Relaxed surfaces of TiB (Pnma)

Miller indices refer to the conventional cell with roughly a = 6.1 Å, b = 3.1 Å, c = 4.6 Å. A slab's termination, or an adsorbate's site, needn't be the most stable one. Unless it was free, the lattice is the bulk crystal's, which may come from another functional.

A (101) slab (12 B and 12 Ti atoms), relaxed in RPBE with the first 13 atoms held:
24
Lattice="3.0714 0 0 0 7.6814 0 0 0 24.8464" pbc="T T F"
Ti 0.768 7.114 6.128
B 2.304 1.038 6.476
B 0.768 4.817 6.772
B 2.304 5.553 7.017
B 0.768 1.425 7.186
Ti 2.304 3.222 7.428
Ti 2.304 0.074 8.519
Ti 0.768 5.381 8.921
Ti 0.768 2.215 9.783
B 2.304 4.005 10.045
B 0.768 7.551 10.265
B 2.304 0.708 10.773
B 0.768 4.254 10.993
Ti 2.304 6.044 11.257
Ti 2.304 2.873 12.156
Ti 0.768 0.465 12.569
Ti 0.768 4.955 13.473
B 2.304 6.747 13.726
B 0.768 2.617 13.954
B 2.304 3.454 14.458
B 0.768 6.984 14.634
Ti 2.304 1.104 14.94
Ti 2.304 5.638 15.782
Ti 0.768 3.28 16.184

A (101) slab (12 B and 12 Ti atoms), relaxed in RPBE with the first 11 atoms held:
24
Lattice="3.0714 0 0 0 7.6814 0 0 0 24.8464" pbc="T T F"
Ti 0.768 3.276 6.162
Ti 2.304 5.634 6.564
Ti 2.304 1.1 7.409
B 0.768 6.98 7.713
B 2.304 3.45 7.888
B 0.768 2.614 8.393
B 2.304 6.742 8.621
Ti 0.768 4.952 8.874
Ti 0.768 0.452 9.783
Ti 2.304 2.878 10.188
Ti 2.304 6.043 11.092
B 0.768 4.234 11.375
B 2.304 0.716 11.556
B 0.768 7.567 12.054
B 2.304 3.999 12.314
Ti 0.768 2.221 12.611
Ti 0.768 5.384 13.431
Ti 2.304 0.075 13.819
Ti 2.304 3.226 14.934
B 0.768 1.424 15.154
B 2.304 5.559 15.334
B 0.768 4.825 15.582
B 2.304 1.038 15.866
Ti 0.768 7.119 16.22

A (101) slab with CO added as an adsorbate (24 B, 1 C, 1 O and 24 Ti atoms), relaxed in RPBE with the first 26 atoms held:
50
Lattice="6.1429 0 0 0 7.6814 0 0 0 24.8464" pbc="T T F"
Ti 0.768 7.114 6.128
Ti 3.839 7.114 6.128
B 2.304 1.038 6.476
B 5.375 1.038 6.476
B 0.768 4.817 6.772
B 3.839 4.817 6.772
B 2.304 5.553 7.017
B 5.375 5.553 7.017
B 0.768 1.425 7.186
B 3.839 1.425 7.186
Ti 2.304 3.222 7.428
Ti 5.375 3.222 7.428
Ti 2.304 0.074 8.519
Ti 5.375 0.074 8.519
Ti 0.768 5.381 8.921
Ti 3.839 5.381 8.921
Ti 0.768 2.215 9.783
Ti 3.839 2.215 9.783
B 2.304 4.005 10.045
B 5.375 4.005 10.045
B 0.768 7.551 10.265
B 3.839 7.551 10.265
B 2.304 0.708 10.773
B 5.375 0.708 10.773
B 0.768 4.254 10.993
B 3.839 4.254 10.993
Ti 2.308 6.042 11.258
Ti 5.37 6.042 11.258
Ti 2.31 2.876 12.159
Ti 5.369 2.876 12.159
Ti 0.768 0.482 12.554
Ti 3.839 0.474 12.554
Ti 3.839 4.945 13.49
Ti 0.768 4.966 13.497
B 2.321 6.741 13.672
B 5.358 6.741 13.672
B 0.768 2.625 13.935
B 3.839 2.608 13.974
B 2.298 3.425 14.477
B 5.38 3.425 14.477
B 0.768 7.011 14.542
B 3.839 6.999 14.599
Ti 2.287 1.056 14.992
Ti 5.392 1.056 14.992
Ti 2.287 5.771 15.829
Ti 5.392 5.771 15.83
Ti 0.768 3.149 16.185
Ti 3.839 3.406 16.167
C 0.768 7.37 16.151
O 0.768 1.129 16.54

A (101) slab with CO added as an adsorbate (24 B, 1 C, 1 O and 24 Ti atoms), relaxed in RPBE with the first 26 atoms held:
50
Lattice="6.1429 0 0 0 7.6814 0 0 0 24.8464" pbc="T T F"
Ti 0.768 7.114 6.128
Ti 3.839 7.114 6.128
B 2.304 1.038 6.476
B 5.375 1.038 6.476
B 0.768 4.817 6.772
B 3.839 4.817 6.772
B 2.304 5.553 7.017
B 5.375 5.553 7.017
B 0.768 1.425 7.186
B 3.839 1.425 7.186
Ti 2.304 3.222 7.428
Ti 5.375 3.222 7.428
Ti 2.304 0.074 8.519
Ti 5.375 0.074 8.519
Ti 0.768 5.381 8.921
Ti 3.839 5.381 8.921
Ti 0.768 2.215 9.783
Ti 3.839 2.215 9.783
B 2.304 4.005 10.045
B 5.375 4.005 10.045
B 0.768 7.551 10.265
B 3.839 7.551 10.265
B 2.304 0.708 10.773
B 5.375 0.708 10.773
B 0.768 4.254 10.993
B 3.839 4.254 10.993
Ti 2.302 6.041 11.261
Ti 5.374 6.042 11.256
Ti 2.308 2.876 12.164
Ti 5.379 2.879 12.16
Ti 0.766 0.466 12.561
Ti 3.836 0.469 12.571
Ti 0.767 4.948 13.45
Ti 3.834 4.952 13.482
B 2.299 6.739 13.73
B 5.36 6.746 13.704
B 0.788 2.603 13.938
B 3.842 2.622 13.978
B 5.389 3.439 14.445
B 2.318 3.444 14.495
B 0.758 6.995 14.609
B 3.824 6.983 14.628
Ti 2.323 1.089 14.937
Ti 5.363 1.095 14.922
Ti 5.382 5.74 15.798
Ti 2.152 5.663 15.873
Ti 0.774 3.18 16.176
Ti 3.958 3.341 16.215
C 0.702 4.999 17.137
O 5.639 4.329 17.406

A (101) slab with CO added as an adsorbate (24 B, 1 C, 1 O and 24 Ti atoms), relaxed in RPBE with the first 26 atoms held:
50
Lattice="6.1429 0 0 0 7.6814 0 0 0 24.8464" pbc="T T F"
Ti 0.768 7.114 6.128
Ti 3.839 7.114 6.128
B 2.304 1.038 6.476
B 5.375 1.038 6.476
B 0.768 4.817 6.772
B 3.839 4.817 6.772
B 2.304 5.553 7.017
B 5.375 5.553 7.017
B 0.768 1.425 7.186
B 3.839 1.425 7.186
Ti 2.304 3.222 7.428
Ti 5.375 3.222 7.428
Ti 2.304 0.074 8.519
Ti 5.375 0.074 8.519
Ti 0.768 5.381 8.921
Ti 3.839 5.381 8.921
Ti 0.768 2.215 9.783
Ti 3.839 2.215 9.783
B 2.304 4.005 10.045
B 5.375 4.005 10.045
B 0.768 7.551 10.265
B 3.839 7.551 10.265
B 2.304 0.708 10.773
B 5.375 0.708 10.773
B 0.768 4.254 10.993
B 3.839 4.254 10.993
Ti 2.302 6.042 11.255
Ti 5.375 6.039 11.261
Ti 2.304 2.873 12.149
Ti 5.382 2.876 12.161
Ti 0.763 0.472 12.573
Ti 3.839 0.473 12.563
Ti 3.843 4.949 13.475
Ti 0.764 4.955 13.495
B 5.372 6.741 13.721
B 2.288 6.755 13.696
B 3.86 2.604 13.941
B 0.77 2.623 13.982
B 2.315 3.435 14.408
B 5.391 3.452 14.487
B 0.747 6.988 14.625
B 3.838 6.995 14.602
Ti 2.311 1.107 14.916
Ti 5.379 1.087 14.933
Ti 5.254 5.671 15.822
Ti 2.307 5.756 15.784
Ti 3.824 3.233 16.177
Ti 0.926 3.364 16.247
C 2.379 4.286 17.291
O 3.59 4.998 17.3
